Relaxed structures from a DFT study of these cases:
- an O vacancy with added NH near the interface of amorphous HfO2 on amorphous In2O3
- an O vacancy near the interface of amorphous HfO2 on amorphous In2O3

They can include metastable forms and reference structures, such as a clean host or a free molecule. Learned potentials proposed many of the starting structures, and made any amorphous part.

A periodic cell (HHf40In52NO157, charge +3, net moment 1 μB), relaxed in r2SCAN:
251
Lattice="11 0 0 0 11 0 0 0 26.2338" pbc="T T T"
Hf 7.71 8.159 0.179
O 5.824 9.488 0.247
Hf 5.562 5.476 0.272
O 9.512 7.166 0.253
O 10.943 4.592 0.425
In 1.79 5.687 0.507
O 3.875 6.44 0.522
In 9.806 0.236 0.623
O 1.039 0.832 0.568
O 7.698 0.898 0.742
O 2.684 3.679 0.98
O 2.764 9.66 1.117
In 5.69 0.353 1.369
In 0.731 2.901 1.381
In 4.305 8.29 1.363
O 3.746 1.274 1.58
O 6.477 7.232 1.625
O 8.649 9.366 1.638
O 9.879 1.998 1.89
In 10.71 8.323 1.851
In 7.889 2.849 1.995
O 5.568 4.599 2.054
O 1.47 7.199 2.052
In 2.095 0.14 2.437
O 6.065 2.018 2.643
In 4.171 3.07 2.655
O 0.956 4.711 2.913
O 8.167 4.664 3.146
O 0.176 10.164 3.06
O 5.56 10.162 3.22
O 1.32 1.927 3.291
In 7.423 9.169 3.258
In 6.31 6.001 3.41
O 4.27 7.437 3.374
In 10.104 5.342 3.543
In 2.35 6.402 3.73
O 9.976 7.448 3.687
In 10.26 1.426 3.913
O 8.226 1.946 4.058
O 3.489 4.487 4.139
In 6.312 0.924 4.537
O 7.052 7.597 4.472
O 2.652 10.528 4.497
O 4.308 1.96 4.641
In 1.571 3.564 4.619
In 4.216 9.015 4.811
O 10.396 3.42 4.88
O 7.841 10.379 4.912
In 0.758 9.541 5.003
O 2.229 8.014 5.227
In 8.144 3.677 5.267
O 6.315 5.009 5.355
O 1.31 5.558 5.548
In 8.869 7.541 5.541
O 10.679 0.449 5.695
O 9.179 5.518 5.654
In 4.754 3.656 5.799
In 3.172 0.838 6.106
O 6.674 2.391 6.198
O 5.073 10.655 6.181
O 1.849 2.568 6.44
O 10.298 8.858 6.454
In 8.944 10.544 6.618
O 4.573 7.855 6.655
In 10.765 4.834 6.826
In 2.592 6.701 6.929
In 5.994 6.279 7.078
O 7.541 7.803 7.14
O 4.126 5.145 7.22
In 0.294 1.585 7.488
O 4.207 2.276 7.502
O 1.824 10.872 7.571
O 9.814 3.131 7.667
In 5.997 1.266 7.819
In 5.686 9.271 7.839
O 7.39 10.679 8.074
O 1.47 4.995 8.165
O 10.065 0.098 8.396
O 1.46 7.668 8.384
In 2.918 3.602 8.457
O 9.794 5.978 8.486
In 0.329 9.357 8.501
O 7.176 5.07 8.551
O 4.643 10.813 9.019
In 8.185 7.197 9.075
O 6.068 7.715 9.193
O 1.501 2.132 9.305
In 8.985 4.018 9.381
In 2.63 0.297 9.541
In 0.589 6.174 9.606
O 6.492 2.077 9.683
O 9.551 8.763 9.716
In 6.013 4.088 9.951
In 8.633 10.886 9.977
O 4.047 4.245 10.112
O 1.252 9.995 10.376
O 9.344 1.949 10.607
O 10.592 4.556 10.594
O 3.357 7.754 10.6
In 5.39 0.689 10.864
O 6.775 10.143 10.931
In 0.405 2.7 11.01
In 6.074 8.152 11.243
O 7.618 4.283 11.28
N 4.22 7.077 11.349
O 7.941 7.096 11.316
O 3.449 1.089 11.365
O 0.634 7.045 11.481
In 9.731 8.257 11.811
O 1.889 4.128 11.87
In 1.903 8.72 11.871
In 3.665 5.161 12.023
O 9.052 10.329 12.047
In 8.344 2.607 12.374
O 6.579 1.278 12.543
O 0.762 1.668 12.816
In 0.372 5.405 12.902
In 2.876 2.341 13.042
In 8.162 5.558 12.993
O 4.589 3.589 13.07
H 6.101 1.823 13.192
O 9.842 4.022 13.15
O 5.869 8.796 13.222
O 0.25 9.088 13.241
In 7.29 10.275 13.334
O 9.667 6.924 13.448
O 3.148 9.035 13.463
In 10.403 10.959 13.499
O 9.206 1.602 14.018
O 7.168 3.413 14.123
O 4.077 6.029 14.167
O 1.479 3.955 14.38
O 3.644 1.065 14.53
O 6.826 5.977 14.503
Hf 0.032 2.678 14.727
O 0.905 6.49 14.659
Hf 4.538 8.121 14.726
O 8.875 9.415 14.683
Hf 5.414 4.336 14.83
In 2.28 10.452 14.77
O 6.903 0.392 15.126
Hf 10.526 7.997 15.142
O 0.529 0.566 15.181
Hf 2.466 5.53 15.565
Hf 7.922 2.251 15.689
O 1.247 8.873 15.696
O 9.582 3.643 15.754
O 6.221 8.415 15.784
O 3.601 3.856 15.894
O 3.919 9.785 15.982
Hf 4.911 0.655 16.184
O 5.897 2.641 16.255
O 9.286 6.544 16.256
O 3.376 7.231 16.307
Hf 7.201 6.856 16.423
Hf 8.12 10.112 16.528
O 9.145 0.879 16.587
O 0.824 2.464 16.651
O 5.727 5.401 16.661
O 10.106 9.474 16.955
Hf 0.088 0.722 17.444
Hf 9.354 4.765 17.38
O 1.764 5.076 17.377
Hf 2.273 8.532 17.408
O 6.248 10.736 17.44
O 3.646 1.191 17.591
O 7.993 3.239 17.578
Hf 2.548 3.116 17.657
O 7.87 8.385 17.716
O 1.577 10.417 17.872
Hf 6.209 4.04 18.023
O 0.67 7.491 18.094
O 7.632 5.667 18.238
O 4.376 3.465 18.543
O 10.619 4.468 18.806
Hf 9.944 8.627 18.833
O 8.461 10.401 18.807
O 10.082 1.559 19.048
O 1.5 1.669 18.953
Hf 6.553 9.7 19.118
O 3.212 9.051 19.183
Hf 2.934 0.161 19.389
Hf 1.218 5.833 19.383
O 5.847 7.859 19.365
O 2.119 3.894 19.633
O 3.155 6.279 19.557
O 9.049 7.2 19.891
O 4.974 10.767 19.882
Hf 0.236 2.926 20.145
O 6.114 4.496 20.078
Hf 7.137 6.426 20.232
O 10.508 9.921 20.234
Hf 8.921 0.617 20.43
Hf 4.08 3.679 20.524
Hf 4.031 7.675 20.513
O 7.196 1.811 20.593
O 0.497 7.437 20.611
O 3.66 1.715 20.782
O 7.176 10.244 21.047
O 0.292 4.918 21.185
O 1.934 10.746 21.196
O 9.572 2.496 21.344
O 8.431 5.135 21.272
Hf 5.62 0.793 21.539
O 5.475 6.668 21.517
Hf 0.85 9.1 21.725
Hf 7.454 3.495 21.831
Hf 9.899 6.529 21.829
O 1.082 2.465 21.99
O 3.19 4.736 21.976
O 7.797 7.594 21.984
O 2.779 8.06 22.033
O 5.366 2.864 22.144
O 9.318 0.124 22.366
O 10.011 8.526 22.619
O 4.248 10.919 22.713
Hf 2.463 1.059 22.818
Hf 8.043 9.56 22.868
Hf 1.313 4.443 23.021
O 6.463 4.786 23.193
O 0.645 6.465 23.199
Hf 10.224 1.781 23.289
Hf 6.496 6.804 23.382
O 6.774 0.332 23.499
O 8.209 2.788 23.517
Hf 4.443 4.393 23.599
O 6.165 8.833 23.642
O 0.803 0.59 23.817
O 2.982 2.823 23.8
O 1.161 9.039 23.804
O 9.2 6.282 23.878
O 10.756 3.65 24.012
O 4.574 6.423 23.992
Hf 2.629 7.311 23.998
O 2.488 5.231 24.511
Hf 5.022 10.306 24.52
Hf 10.471 7.873 24.663
O 8.588 9.023 24.78
O 3.127 0.422 24.855
O 3.527 8.905 24.918
O 9.34 1.117 25.019
Hf 7.415 1.77 25.084
In 9.381 4.743 25.303
O 6.907 6.552 25.414
O 4.964 3.865 25.492
Hf 1.773 10.08 25.546
O 5.467 1.131 25.567
O 1.277 7.39 25.593
In 3.518 2.24 25.855
O 7.809 3.614 26.177
O 10.865 9.501 26.227

A periodic cell (HHf40In52NO157, charge +4, net moment 2 μB), relaxed in r2SCAN:
251
Lattice="11 0 0 0 11 0 0 0 26.2338" pbc="T T T"
Hf 7.709 8.162 0.184
O 5.819 9.489 0.249
Hf 5.548 5.475 0.263
O 9.509 7.17 0.26
O 10.937 4.59 0.426
In 1.781 5.686 0.515
O 3.864 6.439 0.529
In 9.802 0.236 0.624
O 1.037 0.834 0.566
O 7.695 0.897 0.744
O 2.681 3.679 0.982
O 2.757 9.661 1.118
In 5.689 0.353 1.37
In 0.727 2.898 1.375
In 4.298 8.292 1.36
O 3.747 1.274 1.581
O 6.475 7.249 1.639
O 8.643 9.367 1.649
O 9.876 1.998 1.892
In 10.702 8.328 1.852
In 7.887 2.845 1.99
O 5.567 4.598 2.044
O 1.458 7.204 2.058
In 2.094 0.142 2.436
O 6.065 2.019 2.651
In 4.171 3.071 2.652
O 0.95 4.717 2.915
O 8.168 4.658 3.147
O 0.17 10.173 3.062
O 5.558 10.164 3.234
O 1.317 1.929 3.29
In 7.41 9.152 3.263
In 6.31 5.997 3.398
O 4.263 7.439 3.376
In 10.099 5.353 3.542
In 2.349 6.403 3.728
O 9.97 7.459 3.7
In 10.264 1.422 3.911
O 8.229 1.93 4.066
O 3.488 4.483 4.14
In 6.315 0.919 4.538
O 7.038 7.584 4.493
O 2.648 10.526 4.5
O 4.306 1.952 4.649
In 1.568 3.566 4.613
In 4.21 9.018 4.808
O 10.392 3.426 4.891
O 7.83 10.354 4.933
In 0.75 9.534 4.994
O 2.227 8.016 5.236
In 8.14 3.675 5.252
O 6.303 4.991 5.334
O 1.309 5.56 5.551
In 8.863 7.553 5.55
O 10.687 0.453 5.7
O 9.16 5.526 5.664
In 4.739 3.646 5.802
In 3.165 0.842 6.103
O 6.666 2.396 6.201
O 5.07 10.665 6.201
O 1.856 2.575 6.436
O 10.296 8.862 6.467
In 8.953 10.565 6.62
O 4.578 7.856 6.662
In 10.761 4.829 6.814
In 2.588 6.7 6.927
In 6 6.274 7.015
O 4.133 5.145 7.226
O 7.513 7.815 7.159
In 0.306 1.599 7.486
O 4.195 2.281 7.544
O 1.83 10.885 7.581
O 9.823 3.134 7.685
In 5.995 1.269 7.819
In 5.706 9.278 7.821
O 7.404 10.697 8.087
O 1.469 5.004 8.169
O 10.087 0.105 8.403
O 1.491 7.677 8.413
In 2.932 3.638 8.486
O 7.183 5.114 8.546
O 9.799 5.978 8.48
In 0.344 9.36 8.49
In 8.187 7.188 9.068
O 4.659 10.803 9.051
O 6.056 7.759 9.246
O 1.511 2.166 9.314
In 8.991 4.023 9.387
In 2.648 0.337 9.527
In 0.578 6.181 9.604
O 6.472 2.127 9.673
O 9.565 8.756 9.715
In 6.025 4.134 9.942
In 8.664 10.91 9.976
O 4.067 4.413 10.134
O 1.289 10.008 10.365
O 3.369 7.699 10.528
O 9.346 1.977 10.607
O 10.58 4.588 10.624
In 5.395 0.745 10.867
In 0.409 2.722 11.017
O 6.807 10.221 10.951
In 6.16 8.236 11.226
O 7.616 4.298 11.294
N 4.165 7.12 11.284
O 7.945 7.098 11.309
O 3.45 1.137 11.357
O 0.692 7.075 11.477
O 1.888 4.177 11.849
In 9.732 8.261 11.808
In 1.852 8.796 11.909
O 9.075 10.335 12.037
In 3.688 5.114 12.096
In 8.35 2.62 12.382
O 6.576 1.31 12.554
O 0.761 1.668 12.811
In 0.365 5.422 12.891
In 8.154 5.557 13.016
In 2.863 2.321 13.074
O 4.614 3.529 13.089
H 6.089 1.864 13.19
O 9.855 4.018 13.17
O 5.862 8.786 13.168
O 0.233 9.086 13.267
In 7.289 10.301 13.326
O 9.668 6.919 13.429
O 3.162 9.054 13.434
In 10.377 10.948 13.539
O 9.204 1.605 14.024
O 4.024 6.024 14.059
O 7.194 3.419 14.151
O 1.51 3.929 14.355
O 3.648 1.042 14.538
O 6.764 5.982 14.477
Hf 0.035 2.682 14.72
O 0.871 6.456 14.686
Hf 4.541 8.125 14.719
O 8.866 9.426 14.65
Hf 5.432 4.303 14.846
In 2.28 10.448 14.795
O 6.904 0.382 15.124
O 0.534 0.568 15.185
Hf 10.517 7.994 15.162
Hf 2.45 5.509 15.562
Hf 7.938 2.229 15.707
O 6.245 8.424 15.721
O 1.265 8.851 15.687
O 9.591 3.622 15.772
O 3.61 3.853 15.886
O 3.934 9.761 15.97
Hf 4.92 0.648 16.193
O 9.243 6.516 16.231
O 5.901 2.625 16.252
O 3.398 7.207 16.263
Hf 7.186 6.848 16.428
Hf 8.111 10.08 16.52
O 9.16 0.84 16.587
O 0.84 2.47 16.644
O 5.728 5.38 16.658
O 10.069 9.346 16.907
Hf 9.345 4.756 17.387
O 1.771 5.066 17.37
Hf 2.285 8.509 17.406
O 6.255 10.73 17.441
Hf 0.108 0.748 17.452
O 3.639 1.172 17.586
O 7.994 3.22 17.589
Hf 2.558 3.11 17.667
O 7.811 8.367 17.711
O 1.552 10.39 17.867
Hf 6.216 4.029 18.04
O 0.684 7.472 18.081
O 7.624 5.657 18.242
O 4.386 3.443 18.544
O 10.624 4.468 18.799
Hf 9.961 8.615 18.847
O 8.487 10.367 18.791
O 1.503 1.662 18.946
O 10.081 1.563 19.043
Hf 6.561 9.685 19.12
O 3.214 9.045 19.171
Hf 2.936 0.146 19.396
Hf 1.22 5.828 19.385
O 5.837 7.853 19.375
O 3.153 6.288 19.538
O 2.125 3.889 19.629
O 9.037 7.207 19.886
O 4.975 10.75 19.883
O 6.109 4.492 20.083
Hf 0.235 2.925 20.15
Hf 7.128 6.423 20.244
O 10.518 9.925 20.235
Hf 8.925 0.606 20.425
Hf 4.083 3.664 20.53
Hf 4.028 7.67 20.518
O 7.199 1.803 20.586
O 0.481 7.441 20.593
O 3.66 1.701 20.777
O 7.189 10.236 21.036
O 0.294 4.914 21.179
O 1.938 10.736 21.194
O 9.574 2.487 21.342
O 8.433 5.127 21.264
Hf 5.624 0.782 21.539
O 5.467 6.665 21.525
Hf 0.849 9.095 21.731
Hf 7.457 3.487 21.83
Hf 9.894 6.525 21.833
O 1.086 2.46 21.985
O 3.193 4.732 21.97
O 7.795 7.582 21.986
O 2.768 8.051 22.032
O 5.367 2.854 22.14
O 9.318 0.119 22.361
O 10.006 8.521 22.618
O 4.248 10.912 22.711
Hf 2.466 1.055 22.818
Hf 8.042 9.556 22.87
Hf 1.314 4.438 23.02
O 6.463 4.782 23.188
O 0.64 6.461 23.192
Hf 10.224 1.773 23.289
Hf 6.496 6.799 23.393
O 6.772 0.327 23.489
O 8.211 2.785 23.516
Hf 4.442 4.39 23.597
O 6.164 8.829 23.639
O 0.804 0.582 23.814
O 2.981 2.821 23.797
O 1.156 9.032 23.808
O 9.195 6.278 23.88
O 10.758 3.643 24.008
O 4.576 6.416 24.008
Hf 2.625 7.307 24.003
O 2.486 5.227 24.506
Hf 5.019 10.301 24.52
Hf 10.466 7.87 24.667
O 8.585 9.021 24.781
O 3.127 0.421 24.853
O 3.523 8.903 24.92
O 9.337 1.109 25.016
Hf 7.413 1.766 25.082
In 9.38 4.732 25.298
O 6.904 6.552 25.425
O 4.961 3.86 25.489
Hf 1.768 10.083 25.545
O 5.467 1.127 25.564
O 1.27 7.38 25.593
In 3.515 2.237 25.855
O 7.809 3.606 26.173
O 10.862 9.502 26.228

A periodic cell (HHf40In52NO157, charge +2), relaxed in r2SCAN:
251
Lattice="11 0 0 0 11 0 0 0 26.2338" pbc="T T T"
O 10.883 9.527 0.007
O 9.518 7.178 0.226
Hf 7.704 8.222 0.161
O 5.879 9.529 0.209
Hf 5.544 5.545 0.291
O 10.979 4.624 0.424
In 1.808 5.738 0.546
In 9.825 0.271 0.625
O 1.058 0.846 0.59
O 3.885 6.54 0.576
O 7.718 0.94 0.748
O 2.701 3.72 0.999
O 2.818 9.667 1.156
In 5.717 0.386 1.365
In 0.748 2.936 1.406
In 4.406 8.362 1.506
O 3.761 1.302 1.583
O 8.671 9.382 1.619
O 6.493 7.309 1.681
O 9.891 2.031 1.901
In 10.692 8.333 1.876
In 7.896 2.881 2.025
O 5.571 4.639 2.062
O 1.45 7.214 2.108
In 2.123 0.151 2.472
O 6.078 2.025 2.675
In 4.186 3.09 2.671
O 0.944 4.712 2.935
O 5.534 10.078 3.103
O 0.197 10.155 3.057
O 8.148 4.682 3.179
In 7.416 9.107 3.219
O 1.329 1.935 3.302
In 6.284 5.997 3.483
O 4.286 7.404 3.463
In 10.092 5.339 3.59
O 9.909 7.446 3.691
In 2.352 6.4 3.773
In 10.261 1.452 3.92
O 8.233 1.976 4.093
O 3.497 4.489 4.151
O 7.016 7.613 4.525
O 2.662 10.489 4.492
In 6.306 0.887 4.552
O 4.278 1.953 4.63
In 1.589 3.564 4.641
O 7.882 10.388 4.788
O 10.411 3.428 4.904
In 4.249 8.962 4.933
In 0.772 9.526 5
In 8.114 3.66 5.349
O 2.242 8.003 5.288
O 6.309 4.989 5.425
O 1.302 5.556 5.567
In 8.824 7.525 5.583
O 10.713 0.445 5.671
O 9.17 5.507 5.681
In 4.766 3.597 5.83
In 3.177 0.802 6.094
O 5.074 10.631 6.108
O 6.629 2.324 6.214
O 10.294 8.839 6.431
O 1.86 2.555 6.458
In 8.968 10.557 6.522
In 10.761 4.793 6.833
O 4.596 7.801 6.77
In 2.592 6.683 6.98
O 4.048 5.064 7.199
O 7.522 7.748 7.22
In 5.954 6.115 7.285
In 0.3 1.552 7.506
O 1.813 10.851 7.542
O 4.193 2.194 7.558
O 9.819 3.081 7.659
In 5.954 1.135 7.846
O 7.409 10.644 7.865
In 5.81 9.115 8.012
O 1.427 4.979 8.19
O 10.048 0.054 8.366
In 2.882 3.571 8.44
O 7.084 4.606 8.489
O 9.721 5.92 8.49
O 1.47 7.643 8.451
In 0.345 9.348 8.49
O 4.604 10.633 8.971
In 8.223 7.22 9.13
O 6.009 7.236 9.178
O 1.497 2.103 9.319
In 8.947 3.96 9.37
In 2.666 0.289 9.503
In 0.515 6.155 9.619
O 9.656 8.682 9.742
O 6.506 1.661 9.805
In 8.597 10.846 9.924
In 5.998 3.66 10.016
O 4.094 4.247 10.023
O 6.842 9.646 10.19
O 1.226 10.045 10.339
O 9.37 1.844 10.635
O 10.557 4.518 10.59
O 3.639 7.976 10.925
In 5.427 0.053 10.982
In 0.376 2.664 11.033
In 6 7.888 11.167
O 3.563 0.94 11.312
O 7.612 4.112 11.27
O 7.957 6.993 11.307
O 0.702 6.99 11.506
In 9.689 8.239 11.836
In 1.892 8.754 11.802
O 1.921 4.004 11.851
In 3.675 5.098 11.902
N 4.176 7.116 12.01
O 8.835 10.254 12.082
In 8.292 2.436 12.383
O 6.622 1.033 12.522
O 5.53 9.421 12.576
O 0.795 1.611 12.834
In 2.96 2.214 12.893
O 4.648 3.486 12.939
In 0.386 5.396 12.928
In 8.198 5.423 12.92
H 6.019 1.55 13.082
O 9.877 3.938 13.121
O 0.18 9.076 13.199
O 9.641 6.864 13.435
O 2.974 9.125 13.528
In 10.337 10.923 13.5
In 7.181 10.051 13.594
O 9.227 1.577 14.067
O 7.182 3.279 14.123
O 3.995 5.776 14.124
Hf 4.378 7.854 14.127
O 6.707 5.835 14.265
O 1.422 4.042 14.373
O 3.723 1.091 14.529
Hf 0.032 2.696 14.7
Hf 5.383 4.207 14.743
O 0.867 6.513 14.733
O 8.896 9.446 14.743
In 2.29 10.558 14.843
O 6.172 8.334 14.895
O 6.935 0.369 15.238
O 0.509 0.608 15.223
Hf 10.5 7.991 15.165
Hf 2.462 5.513 15.543
Hf 7.937 2.246 15.733
O 1.16 8.991 15.732
O 9.584 3.654 15.776
O 3.572 3.797 15.893
O 3.379 7.349 15.985
O 9.084 6.535 16.128
Hf 7.05 6.937 16.13
Hf 4.916 0.699 16.275
O 5.906 2.688 16.274
O 3.789 9.98 16.29
O 5.71 5.441 16.526
O 0.887 2.574 16.636
Hf 8.201 10.155 16.638
O 9.237 0.9 16.668
O 9.909 9.032 17.004
O 7.149 8.535 17.342
Hf 2.422 8.642 17.274
Hf 9.292 4.858 17.355
O 1.908 5.161 17.426
Hf 0.165 0.903 17.484
O 6.338 0.036 17.581
O 7.984 3.307 17.597
O 3.629 1.278 17.678
Hf 2.595 3.172 17.679
Hf 6.207 4.152 17.977
O 1.386 10.381 18.028
O 0.858 7.506 18.09
O 7.568 5.777 18.187
O 4.397 3.591 18.55
O 10.637 4.577 18.749
O 8.543 10.227 18.819
O 1.488 1.736 18.979
Hf 10.285 8.67 18.985
O 10.061 1.639 19.062
Hf 6.528 9.756 19.1
O 3.231 9.064 19.159
Hf 2.922 0.192 19.412
Hf 1.298 5.892 19.354
O 5.851 7.935 19.472
O 2.127 3.943 19.659
O 3.245 6.262 19.665
O 9.064 7.343 19.784
O 4.944 10.774 19.932
Hf 0.219 3.032 20.146
O 6.156 4.561 20.068
Hf 7.159 6.492 20.196
Hf 8.938 0.629 20.431
O 10.566 10.075 20.382
Hf 4.1 3.778 20.53
O 7.215 1.858 20.599
O 0.5 7.59 20.579
Hf 4.058 7.736 20.558
O 3.686 1.79 20.762
O 7.196 10.308 21.024
O 0.301 5.026 21.17
O 8.464 5.22 21.246
O 2.002 10.799 21.232
O 9.574 2.568 21.344
Hf 5.624 0.864 21.53
O 5.501 6.686 21.55
Hf 7.481 3.559 21.806
Hf 9.905 6.624 21.832
Hf 0.898 9.199 21.82
O 1.092 2.563 21.986
O 3.198 4.785 22.014
O 7.836 7.658 21.958
O 5.383 2.941 22.133
O 2.793 8.115 22.078
O 9.274 0.221 22.385
O 10.031 8.608 22.65
O 4.266 0.016 22.738
Hf 2.476 1.145 22.834
Hf 8.04 9.629 22.868
Hf 1.315 4.526 23.023
O 6.503 4.826 23.211
O 0.642 6.547 23.198
Hf 10.225 1.863 23.284
Hf 6.549 6.837 23.377
O 6.785 0.368 23.513
O 8.202 2.825 23.502
Hf 4.471 4.445 23.612
O 6.177 8.87 23.622
O 0.793 0.641 23.749
O 3.009 2.879 23.83
O 9.184 6.349 23.858
O 1.189 9.094 23.864
O 10.746 3.739 24.003
O 4.616 6.462 24.036
Hf 2.667 7.361 24.041
O 2.493 5.29 24.525
Hf 5.044 10.355 24.521
Hf 10.486 7.936 24.682
O 8.599 9.083 24.784
O 3.116 0.465 24.876
O 3.561 8.957 24.923
O 9.369 1.189 25.031
Hf 7.44 1.829 25.092
In 9.393 4.84 25.341
O 6.916 6.594 25.44
O 4.974 3.927 25.513
O 5.482 1.185 25.572
O 1.299 7.432 25.619
Hf 1.821 10.096 25.621
In 3.538 2.283 25.872
O 7.845 3.652 26.191

A periodic cell (HHf40In52NO157), relaxed in r2SCAN:
251
Lattice="11 0 0 0 11 0 0 0 26.2338" pbc="T T T"
O 10.888 9.5 0.009
Hf 7.722 8.143 0.221
Hf 5.547 5.514 0.314
O 9.529 7.17 0.283
O 5.837 9.485 0.257
O 10.974 4.578 0.401
O 3.859 6.478 0.523
In 9.835 0.237 0.644
O 1.062 0.853 0.561
In 1.785 5.705 0.608
O 7.732 0.868 0.744
O 2.711 3.693 0.988
O 2.786 9.703 1.111
In 5.722 0.364 1.384
In 0.752 2.917 1.401
In 4.306 8.315 1.412
O 3.776 1.294 1.589
O 6.466 7.21 1.626
O 8.659 9.354 1.671
O 9.893 2 1.89
In 10.72 8.348 1.902
In 7.922 2.897 2.034
O 5.565 4.635 2.09
O 1.511 7.282 2.08
In 2.114 0.175 2.447
O 6.095 2.044 2.623
In 4.181 3.097 2.688
O 1.005 4.784 2.876
O 8.247 4.773 2.979
O 0.186 10.215 3.057
O 5.604 10.197 3.221
O 1.357 1.98 3.283
In 7.471 9.226 3.334
In 6.487 5.967 3.436
O 4.246 7.529 3.393
In 10.139 5.36 3.591
O 10.047 7.482 3.747
In 2.351 6.475 3.789
In 10.27 1.463 3.918
O 8.234 2.053 4.089
O 3.49 4.545 4.162
O 7.164 7.604 4.476
O 2.658 10.596 4.497
In 6.321 0.993 4.561
O 4.333 2.035 4.636
In 1.57 3.633 4.646
O 10.426 3.455 4.766
In 4.212 9.081 4.838
O 7.878 10.486 4.928
In 0.771 9.619 5.034
O 2.221 8.082 5.271
O 6.402 5.044 5.398
In 8.283 3.616 5.527
O 9.217 5.518 5.643
O 1.275 5.615 5.552
In 8.951 7.546 5.638
O 10.687 0.497 5.69
In 4.78 3.758 5.807
In 3.185 0.902 6.132
O 5.072 10.714 6.146
O 6.675 2.422 6.211
O 1.811 2.586 6.433
O 10.346 8.926 6.467
O 4.596 7.944 6.623
In 8.96 10.571 6.667
In 10.755 4.968 6.975
In 2.616 6.764 6.982
In 6.011 6.383 7.136
O 4.168 5.236 7.239
O 7.576 7.938 7.157
O 4.197 2.373 7.433
O 9.621 3.157 7.44
In 0.302 1.622 7.524
O 1.861 10.921 7.603
In 5.684 9.395 7.85
In 5.998 1.436 7.887
O 1.551 5.045 8.126
O 7.374 10.81 8.081
O 10.023 6.445 8.291
O 10.09 0.153 8.388
In 2.942 3.621 8.535
O 1.631 7.725 8.525
O 7.261 5.195 8.57
In 0.355 9.333 8.569
O 4.676 0.022 9.004
In 8.235 7.228 9.073
O 5.947 7.747 9.088
O 1.475 2.169 9.359
In 8.706 3.584 9.362
In 2.632 0.358 9.616
O 6.614 2.441 9.61
In 0.653 6.116 9.667
O 9.541 8.914 9.679
In 8.605 10.861 9.997
O 10.483 4.387 10.055
O 4.022 4.05 10.203
In 6.019 4.564 10.193
O 1.308 10.003 10.436
O 9.302 1.848 10.636
In 5.529 0.928 10.841
O 6.638 10.139 10.91
In 0.347 2.836 11.105
O 3.474 7.526 11.079
O 7.901 7.373 11.16
In 5.63 8.008 11.158
O 7.886 4.318 11.297
O 3.546 1.11 11.394
O 0.399 7.165 11.42
O 1.682 4.741 11.604
In 3.607 5.516 11.82
N 5.65 5.919 11.759
In 9.642 8.308 11.807
In 1.952 8.623 11.868
O 8.99 10.335 12.074
In 8.313 2.676 12.447
O 6.599 1.419 12.549
O 0.879 1.516 12.754
In 7.529 5.947 12.758
O 10.272 3.662 12.915
In 0.126 5.537 12.866
H 5.446 2.599 13.031
In 2.933 2.183 13.109
O 5.828 8.747 13.2
In 7.112 10.383 13.159
O 4.734 3.266 13.252
O 0.211 9.015 13.29
O 9.416 6.803 13.406
In 10.374 10.912 13.481
O 3.129 8.863 13.604
O 9.224 1.589 14.03
O 3.947 5.876 14.138
O 1.721 3.748 14.217
O 7.254 3.663 14.276
O 3.631 0.905 14.607
Hf 0.138 2.609 14.619
O 6.497 6.246 14.649
O 0.719 6.323 14.72
Hf 4.657 7.972 14.709
O 8.832 9.368 14.657
In 2.261 10.307 14.806
Hf 5.398 4.41 14.906
O 6.894 0.357 15.124
Hf 10.424 7.988 15.132
O 0.528 0.498 15.166
Hf 2.396 5.45 15.499
Hf 7.941 2.225 15.636
O 9.73 3.627 15.678
O 1.197 8.74 15.726
O 6.246 8.5 15.898
O 3.628 3.849 15.972
O 3.875 9.681 16.116
Hf 4.926 0.582 16.199
O 5.929 2.572 16.305
O 9.185 6.525 16.255
O 3.372 7.105 16.286
Hf 7.153 6.861 16.547
Hf 8.091 10.062 16.476
O 9.15 0.824 16.579
O 0.92 2.416 16.62
O 5.751 5.32 16.793
O 10.049 9.335 16.902
Hf 9.422 4.731 17.301
Hf 0.111 0.736 17.408
O 1.735 5.026 17.366
Hf 2.337 8.485 17.363
O 8.09 3.213 17.505
O 6.278 10.734 17.491
O 3.669 1.142 17.629
Hf 2.594 3.1 17.664
O 7.867 8.369 17.805
O 1.533 10.369 17.873
Hf 6.29 3.93 18.066
O 0.691 7.462 18.13
O 7.692 5.591 18.296
O 4.43 3.402 18.579
O 10.626 4.442 18.804
Hf 9.965 8.607 18.827
O 8.508 10.381 18.82
O 10.1 1.547 19.041
O 1.516 1.641 18.968
Hf 6.597 9.667 19.126
O 3.193 9.012 19.196
Hf 2.938 0.12 19.373
Hf 1.229 5.814 19.369
O 5.858 7.818 19.366
O 2.151 3.872 19.639
O 3.171 6.255 19.565
O 9.087 7.186 19.919
O 4.978 10.695 19.917
Hf 0.258 2.91 20.136
O 6.154 4.446 20.12
Hf 7.171 6.392 20.237
O 10.531 9.892 20.256
Hf 8.962 0.585 20.427
Hf 4.108 3.638 20.541
Hf 4.047 7.651 20.518
O 7.219 1.783 20.586
O 0.532 7.407 20.649
O 3.683 1.675 20.797
O 7.206 10.222 21.059
O 0.313 4.896 21.189
O 1.957 10.721 21.217
O 9.601 2.47 21.345
O 8.455 5.115 21.306
Hf 5.644 0.751 21.542
O 5.503 6.645 21.524
Hf 0.874 9.076 21.741
Hf 7.469 3.469 21.837
Hf 9.929 6.513 21.844
O 1.11 2.445 21.994
O 3.22 4.712 21.983
O 7.822 7.578 22
O 2.809 8.034 22.059
O 5.392 2.823 22.164
O 9.344 0.103 22.377
O 10.033 8.508 22.645
O 4.276 10.901 22.732
Hf 2.497 1.045 22.818
Hf 8.066 9.542 22.886
Hf 1.341 4.428 23.023
O 6.482 4.765 23.203
O 0.662 6.44 23.215
Hf 10.253 1.761 23.288
Hf 6.521 6.785 23.394
O 6.803 0.301 23.512
O 8.235 2.756 23.517
Hf 4.461 4.386 23.621
O 6.177 8.814 23.645
O 0.837 0.57 23.823
O 3.008 2.81 23.811
O 1.176 9.014 23.829
O 9.217 6.269 23.901
O 10.776 3.632 24.003
O 4.598 6.418 24.007
Hf 2.645 7.292 24.03
O 2.522 5.214 24.502
Hf 5.047 10.29 24.543
Hf 10.484 7.858 24.695
O 8.592 9.002 24.802
O 3.159 0.427 24.864
O 3.537 8.906 24.927
O 9.38 1.096 25.021
Hf 7.452 1.749 25.103
In 9.402 4.716 25.304
O 6.92 6.541 25.431
O 4.984 3.883 25.52
Hf 1.79 10.098 25.549
O 5.497 1.129 25.573
O 1.28 7.347 25.612
In 3.547 2.246 25.874
O 7.854 3.57 26.171
